Relaxed structures from a DFT study of GeEt4 adsorbed on α-cristobalite SiO2(101) with 4.9 single silanols per nm²

They can include metastable forms and reference structures, such as a clean host or a free molecule. Learned potentials proposed many of the starting structures, and made any amorphous part.

A slab (C8GeH36O64Si32), relaxed in r2SCAN+rVV10 with the first 40 atoms held:
141
Lattice="12.8567 0 0 -2.0524 12.6918 0 0 0 32" pbc="T T F"
H 7.08 2.814 5
H 3.353 5.987 5
H -0.375 9.16 5
H 8.755 12.333 5
H 1.73 0.184 5.474
H 10.859 3.357 5.474
H 7.132 6.53 5.474
H 3.405 9.703 5.474
O 5.86 1.102 6.332
O 2.133 4.275 6.332
O 11.262 7.448 6.332
O 7.535 10.621 6.332
Si 6.589 2.542 6.355
Si 2.862 5.715 6.355
Si -0.866 8.888 6.355
Si 8.264 12.061 6.355
Si 2.254 0.294 6.843
O 9.267 0.518 6.773
Si 11.383 3.467 6.843
O 5.539 3.691 6.773
Si 7.656 6.64 6.843
O 1.812 6.864 6.773
Si 3.929 9.813 6.843
O 10.941 10.037 6.773
O 0 2.816 6.898
O 9.129 5.989 6.898
O 5.402 9.162 6.898
O 1.675 12.335 6.898
Si 5.232 0.017 7.345
O 2.383 1.84 7.29
Si 1.505 3.19 7.345
O 11.512 5.013 7.29
Si 10.634 6.363 7.345
O 7.785 8.186 7.29
Si 6.907 9.536 7.345
O 4.058 11.358 7.29
O 7.806 2.577 7.414
O 4.078 5.75 7.414
O 0.351 8.923 7.414
O 9.48 12.096 7.414
Si 9.107 1.721 7.851
O 10.408 2.676 7.863
Si 5.377 4.892 7.853
O 6.679 5.848 7.863
Si 1.651 8.065 7.853
O 2.952 9.022 7.862
Si 10.78 11.237 7.854
O -0.776 12.195 7.863
O 5.249 0.649 8.828
O 1.517 3.825 8.828
O 10.651 6.998 8.826
O 6.928 10.166 8.829
O 8.93 1.165 9.36
O 5.198 4.312 9.354
O 1.477 7.49 9.355
O 10.605 10.657 9.355
O 0.004 2.196 10.239
O 9.137 5.373 10.242
O 5.405 8.544 10.242
O 1.668 11.723 10.24
Si 4.539 0.429 10.254
Si 0.814 3.601 10.257
Si 9.95 6.776 10.255
Si 6.218 9.946 10.254
O 3.527 1.645 10.569
O -0.208 4.806 10.584
O 8.923 7.983 10.57
O 5.198 11.16 10.557
Si 8.973 1.687 10.893
Si 5.23 4.853 10.883
Si 1.512 8.024 10.887
Si 10.636 11.187 10.889
O 8.15 3.065 11.038
O 4.391 6.225 10.982
O 0.675 9.398 10.989
O 9.801 12.563 10.983
O 5.681 0.423 11.402
Si 11.979 1.431 11.373
O 10.469 2.003 11.413
O 1.959 3.6 11.401
Si 8.239 4.638 11.385
O 6.726 5.197 11.383
O 11.095 6.782 11.396
Si 4.513 7.786 11.376
O 3.005 8.362 11.399
O 7.357 9.947 11.405
Si 0.784 10.96 11.376
O -0.729 11.525 11.403
Si 3.283 2.735 11.743
Si -0.444 5.909 11.749
Si 8.678 9.072 11.745
Si 4.955 12.25 11.73
O 8.285 0.547 11.813
O 4.561 3.723 11.833
O 0.837 6.894 11.829
O 9.953 10.063 11.833
O -0.24 1.73 12.836
O 8.84 5.015 12.848
O 5.144 8.082 12.84
O 1.414 11.271 12.84
H 0.708 1.611 12.981
H 6.093 7.967 12.983
H 2.357 11.123 12.99
O 2.92 1.992 13.142
H 9.761 4.809 13.058
O 8.324 8.318 13.141
O 4.607 11.509 13.133
O -0.798 5.19 13.16
H 8.753 7.477 13.335
H 3.439 1.23 13.42
H -0.348 4.379 13.415
H 5.162 10.785 13.442
H 7.417 2.255 13.646
H 7.324 12.562 13.914
H 10.573 2.905 14.029
C 7.313 2.356 14.73
H 5.148 2.146 14.786
H 6.019 0.613 14.928
H 7.261 3.432 14.925
C 7.472 12.619 14.995
C 10.395 3.005 15.105
C 6.037 1.668 15.21
H 8.551 12.538 15.16
H 10.007 4.013 15.278
H 7.032 10.501 15.31
Ge 8.977 1.727 15.573
H -0.392 3.514 15.607
H 5.66 11.574 15.624
H 12.105 1.794 15.687
C 6.745 11.48 15.709
C 11.693 2.786 15.876
H 5.936 1.717 16.297
H 6.977 11.468 16.776
H 11.536 2.879 16.954
C 8.733 1.745 17.523
H 7.465 3.513 17.606
H 7.947 1.029 17.781
H 9.175 3.857 17.818
H 9.65 1.37 17.987
C 8.389 3.135 18.051
H 8.253 3.139 19.135

A slab (C8GeH36O64Si32), relaxed in r2SCAN+rVV10 with the first 40 atoms held:
141
Lattice="12.8567 0 0 -2.0524 12.6918 0 0 0 32" pbc="T T F"
H 7.08 2.814 5
H 3.353 5.987 5
H -0.375 9.16 5
H 8.755 12.333 5
H 1.73 0.184 5.474
H 10.859 3.357 5.474
H 7.132 6.53 5.474
H 3.405 9.703 5.474
O 5.86 1.102 6.332
O 2.133 4.275 6.332
O 11.262 7.448 6.332
O 7.535 10.621 6.332
Si 6.589 2.542 6.355
Si 2.862 5.715 6.355
Si -0.866 8.888 6.355
Si 8.264 12.061 6.355
Si 2.254 0.294 6.843
O 9.267 0.518 6.773
Si 11.383 3.467 6.843
O 5.539 3.691 6.773
Si 7.656 6.64 6.843
O 1.812 6.864 6.773
Si 3.929 9.813 6.843
O 10.941 10.037 6.773
O 0 2.816 6.898
O 9.129 5.989 6.898
O 5.402 9.162 6.898
O 1.675 12.335 6.898
Si 5.232 0.017 7.345
O 2.383 1.84 7.29
Si 1.505 3.19 7.345
O 11.512 5.013 7.29
Si 10.634 6.363 7.345
O 7.785 8.186 7.29
Si 6.907 9.536 7.345
O 4.058 11.358 7.29
O 7.806 2.577 7.414
O 4.078 5.75 7.414
O 0.351 8.923 7.414
O 9.48 12.096 7.414
Si 9.105 1.718 7.853
O 10.407 2.674 7.864
Si 5.378 4.893 7.852
O 6.68 5.848 7.865
Si 1.646 8.064 7.851
O 2.954 9.014 7.866
Si 10.783 11.24 7.851
O -0.773 12.196 7.862
O 5.269 0.657 8.823
O 1.542 3.834 8.821
O 10.629 7 8.829
O 6.932 10.15 8.838
O 8.914 1.132 9.347
O 1.409 7.494 9.343
O 5.182 4.328 9.353
O 10.613 10.675 9.353
O 0.059 2.165 10.198
O 1.814 11.632 10.225
Si 4.607 0.38 10.262
Si 0.857 3.573 10.252
O 9.192 5.358 10.286
Si 9.985 6.772 10.291
O 5.49 8.501 10.293
Si 6.29 9.913 10.296
O 3.555 1.56 10.594
O -0.157 4.779 10.589
O 5.273 11.127 10.62
O 8.987 7.986 10.656
Si 9.398 1.349 10.878
Si 5.652 4.501 10.892
Si 1.92 7.659 10.869
Si -1.755 10.9 10.882
O 3.391 7.013 11.015
O 10.871 0.736 11.117
O 7.125 3.894 11.123
O -0.286 10.283 11.128
O 9.514 2.917 11.236
O 5.746 6.057 11.331
O 2.065 9.214 11.285
O -1.634 12.469 11.252
O 5.763 0.424 11.393
Si 12.412 1.136 11.351
O 2.009 3.557 11.39
Si 8.668 4.284 11.387
O 11.173 6.774 11.387
Si 4.908 7.439 11.362
O 7.442 9.93 11.427
Si 1.268 10.616 11.373
Si 3.328 2.688 11.734
O 8.354 0.569 11.838
O 4.596 3.689 11.813
Si -0.385 5.887 11.75
O 0.9 6.869 11.846
Si 8.801 9.122 11.807
O 10.047 10.146 11.834
Si 5.036 12.259 11.755
O -0.235 1.854 12.803
O 5.065 8.178 12.808
O 1.506 11.32 12.827
O 8.827 4.903 12.879
H 0.658 1.797 13.169
O 3.005 1.963 13.157
H -0.482 4.212 13.232
O -0.721 5.144 13.158
H 9.72 5.09 13.195
H 2.414 11.288 13.159
O 4.686 11.547 13.179
H 3.339 1.066 13.278
O 8.716 8.497 13.291
H 5.125 10.71 13.364
H 8.025 7.859 13.497
H 4.839 7.649 13.581
H 4.056 5.432 13.671
H 5.545 2.979 14.024
H 6.946 6.17 14.078
H 7.182 3.49 14.406
H 1.698 5.024 14.469
C 3.758 5.705 14.688
H 3.459 6.762 14.669
C 6.309 2.967 14.803
H 6.597 1.924 14.963
H 2.8 3.798 15.101
C 2.559 4.862 15.123
C 6.845 6.484 15.124
H 6.607 7.554 15.133
H 8.983 6.784 15.468
H 8.408 5.162 15.849
Ge 5.313 5.503 15.883
C 8.144 6.221 15.884
C 5.799 3.616 16.088
H 2.245 5.112 16.14
H 4.922 3.085 16.471
H 6.555 3.564 16.876
H 8.053 6.503 16.936
H 3.438 7.774 16.959
H 5.093 8.363 17.081
C 4.355 7.706 17.548
C 4.859 6.268 17.633
H 4.108 5.624 18.1
H 5.748 6.207 18.266
H 4.136 8.12 18.535

A slab (C8GeH36O64Si32), relaxed in r2SCAN+rVV10 with the first 40 atoms held:
141
Lattice="12.8567 0 0 -2.0524 12.6918 0 0 0 32" pbc="T T F"
H 7.08 2.814 5
H 3.353 5.987 5
H -0.375 9.16 5
H 8.755 12.333 5
H 1.73 0.184 5.474
H 10.859 3.357 5.474
H 7.132 6.53 5.474
H 3.405 9.703 5.474
O 5.86 1.102 6.332
O 2.133 4.275 6.332
O 11.262 7.448 6.332
O 7.535 10.621 6.332
Si 6.589 2.542 6.355
Si 2.862 5.715 6.355
Si -0.866 8.888 6.355
Si 8.264 12.061 6.355
Si 2.254 0.294 6.843
O 9.267 0.518 6.773
Si 11.383 3.467 6.843
O 5.539 3.691 6.773
Si 7.656 6.64 6.843
O 1.812 6.864 6.773
Si 3.929 9.813 6.843
O 10.941 10.037 6.773
O 0 2.816 6.898
O 9.129 5.989 6.898
O 5.402 9.162 6.898
O 1.675 12.335 6.898
Si 5.232 0.017 7.345
O 2.383 1.84 7.29
Si 1.505 3.19 7.345
O 11.512 5.013 7.29
Si 10.634 6.363 7.345
O 7.785 8.186 7.29
Si 6.907 9.536 7.345
O 4.058 11.358 7.29
O 7.806 2.577 7.414
O 4.078 5.75 7.414
O 0.351 8.923 7.414
O 9.48 12.096 7.414
Si 10.782 11.241 7.85
Si 9.104 1.718 7.852
O 10.407 2.673 7.864
Si 5.378 4.891 7.854
O 6.679 5.848 7.863
Si 1.651 8.064 7.854
O 2.952 9.02 7.863
O -0.774 12.196 7.863
O 5.249 0.656 8.825
O 1.527 3.832 8.823
O 10.641 6.994 8.831
O 6.922 10.174 8.825
O 8.899 1.135 9.344
O 5.189 4.316 9.352
O 1.457 7.492 9.354
O 10.607 10.682 9.355
O 0.038 2.186 10.225
O 5.442 8.522 10.238
O 1.728 11.696 10.243
Si 4.569 0.42 10.263
Si 0.841 3.595 10.259
O 9.171 5.355 10.27
Si 9.966 6.765 10.276
Si 6.233 9.935 10.259
O 3.553 1.63 10.591
O -0.169 4.813 10.581
O 8.962 7.987 10.605
O 5.222 11.151 10.584
Si 9.369 1.352 10.88
Si 5.646 4.529 10.894
Si 1.918 7.705 10.894
Si 11.061 10.907 10.892
O 10.841 0.741 11.118
O 9.491 2.919 11.241
O 7.113 3.918 11.16
O 3.389 7.099 11.153
O -0.333 10.299 11.181
O 5.762 6.098 11.258
O 2.033 9.272 11.262
O -1.687 12.472 11.283
O 5.726 0.438 11.395
Si 12.377 1.153 11.369
O 1.991 3.602 11.395
Si 8.662 4.296 11.396
O 11.128 6.785 11.405
Si 4.937 7.478 11.381
O 7.387 9.954 11.393
Si 1.222 10.66 11.392
Si 3.318 2.743 11.749
Si -0.404 5.919 11.743
Si 8.723 9.116 11.743
Si 4.996 12.266 11.741
O 8.319 0.57 11.831
O 4.58 3.751 11.832
O 0.86 6.924 11.838
O 9.989 10.12 11.811
O -0.287 1.877 12.818
O 5.175 8.164 12.84
O 1.483 11.343 12.849
O 8.892 4.936 12.872
O 2.987 2.013 13.163
H 9.802 4.93 13.198
O -0.739 5.171 13.151
H 6.072 8.091 13.194
O 8.384 8.439 13.182
H 2.396 11.305 13.168
O 4.649 11.533 13.154
H 3.311 1.116 13.302
H 0.566 1.746 13.253
H -0.397 4.277 13.27
H 5.048 10.672 13.322
H 8.964 7.75 13.52
H 8.815 11.427 13.553
H 11.101 9.266 13.814
H -1.249 12.387 14.047
H 7.417 12.022 14.442
H 10.99 0.215 14.482
C 8.505 11.904 14.483
H 11.042 6.988 14.849
C -1.453 9.146 14.856
H -0.36 9.099 14.851
H 0.083 12.035 15.12
C -0.978 12.297 15.105
H 1.407 1.741 15.457
C 10.816 7.87 15.457
H 9.729 7.939 15.571
H 8.441 10.13 15.725
C 8.942 11.102 15.707
H 12.625 1.196 15.828
Ge 10.879 10.77 15.831
C 0.822 0.908 15.861
H 11.219 7.677 16.454
H 8.644 11.618 16.625
H 1.096 0.813 16.913
H 0.293 9.337 17.402
H 0.603 11.061 17.548
C -1.501 10.53 17.721
C -0.016 10.244 17.927
H 10.746 9.715 18.122
H -1.801 11.43 18.265
H 0.233 10.11 18.982

A slab (C8GeH36O64Si32), relaxed in r2SCAN+rVV10 with the first 40 atoms held:
141
Lattice="12.8567 0 0 -2.0524 12.6918 0 0 0 32" pbc="T T F"
H 7.08 2.814 5
H 3.353 5.987 5
H -0.375 9.16 5
H 8.755 12.333 5
H 1.73 0.184 5.474
H 10.859 3.357 5.474
H 7.132 6.53 5.474
H 3.405 9.703 5.474
O 5.86 1.102 6.332
O 2.133 4.275 6.332
O 11.262 7.448 6.332
O 7.535 10.621 6.332
Si 6.589 2.542 6.355
Si 2.862 5.715 6.355
Si -0.866 8.888 6.355
Si 8.264 12.061 6.355
Si 2.254 0.294 6.843
O 9.267 0.518 6.773
Si 11.383 3.467 6.843
O 5.539 3.691 6.773
Si 7.656 6.64 6.843
O 1.812 6.864 6.773
Si 3.929 9.813 6.843
O 10.941 10.037 6.773
O 0 2.816 6.898
O 9.129 5.989 6.898
O 5.402 9.162 6.898
O 1.675 12.335 6.898
Si 5.232 0.017 7.345
O 2.383 1.84 7.29
Si 1.505 3.19 7.345
O 11.512 5.013 7.29
Si 10.634 6.363 7.345
O 7.785 8.186 7.29
Si 6.907 9.536 7.345
O 4.058 11.358 7.29
O 7.806 2.577 7.414
O 4.078 5.75 7.414
O 0.351 8.923 7.414
O 9.48 12.096 7.414
Si 5.372 4.891 7.849
Si 1.654 8.067 7.849
Si 9.105 1.72 7.853
O 10.408 2.674 7.865
O 6.681 5.84 7.867
O 2.954 9.024 7.862
Si 10.78 11.237 7.853
O -0.775 12.193 7.863
O 5.271 0.663 8.82
O 1.505 3.824 8.83
O 10.662 6.971 8.842
O 6.95 10.174 8.823
O 5.119 4.32 9.338
O 1.487 7.499 9.35
O 10.59 10.654 9.348
O 8.907 1.161 9.356
O 5.543 8.454 10.222
O 1.734 11.685 10.195
Si 4.586 0.4 10.251
O 0.063 2.177 10.28
Si 0.859 3.59 10.289
O 9.22 5.317 10.29
Si 10.023 6.728 10.301
Si 6.286 9.893 10.26
O 3.573 1.605 10.591
O 9.005 7.942 10.629
O 5.234 11.075 10.585
O -0.139 4.804 10.654
Si 9.373 1.331 10.897
Si 5.638 4.482 10.861
Si 1.974 7.729 10.878
Si 11.073 10.867 10.881
O 7.107 3.826 10.984
O 10.849 0.73 11.127
O 3.442 7.109 11.128
O -0.309 10.257 11.118
O 2.098 9.298 11.244
O -1.674 12.434 11.247
O 5.792 6.036 11.28
Si 1.233 10.655 11.349
O 5.74 0.383 11.386
Si 12.394 1.113 11.39
O 9.458 2.883 11.351
O 2.042 3.591 11.391
Si 8.615 4.264 11.356
O 11.17 6.735 11.437
Si 4.997 7.439 11.371
O 7.44 9.933 11.393
Si 5.003 12.198 11.729
O 8.326 0.503 11.817
Si 3.343 2.71 11.754
O 4.625 3.696 11.847
Si -0.318 5.939 11.807
O 0.912 6.983 11.826
Si 8.766 9.078 11.758
O 10.03 10.082 11.838
O 8.725 5.019 12.797
O 5.238 8.143 12.823
O 1.449 11.369 12.802
O 12.558 1.747 12.876
O 4.663 11.459 13.141
H 0.602 1.883 13.197
O 3.01 1.967 13.163
H 6.147 8.11 13.155
O 8.415 8.374 13.186
H 2.344 11.303 13.163
H 3.282 1.046 13.251
O -0.368 5.311 13.291
H 5.011 10.568 13.265
H 8.855 7.539 13.379
H 11.946 4.537 13.47
H 7.651 2.317 13.64
H 8.458 4.513 13.571
H 9.852 0.139 13.802
H 10.494 3.413 13.997
H 5.414 1.963 14.737
C 7.55 2.396 14.728
C 9.96 0.157 14.888
H 6.436 0.54 14.943
H 7.389 3.456 14.969
H 11.036 0.15 15.085
C 10.545 3.312 15.088
H 7.64 10.696 15.102
C 6.335 1.596 15.198
H 11.556 2.966 15.318
H 6.161 11.627 15.343
Ge 9.273 1.877 15.541
H 10.901 5.439 15.463
C 7.239 11.627 15.515
H 9.214 4.963 15.643
C 10.246 4.631 15.798
H 6.21 1.665 16.28
H 7.395 11.594 16.596
H 10.376 4.529 16.877
C 9.081 1.801 17.492
H 8.366 1.01 17.738
H 8.633 2.739 17.834
H 10.869 0.613 17.859
H 11.136 2.346 17.973
C 10.417 1.551 18.189
H 10.308 1.497 19.274
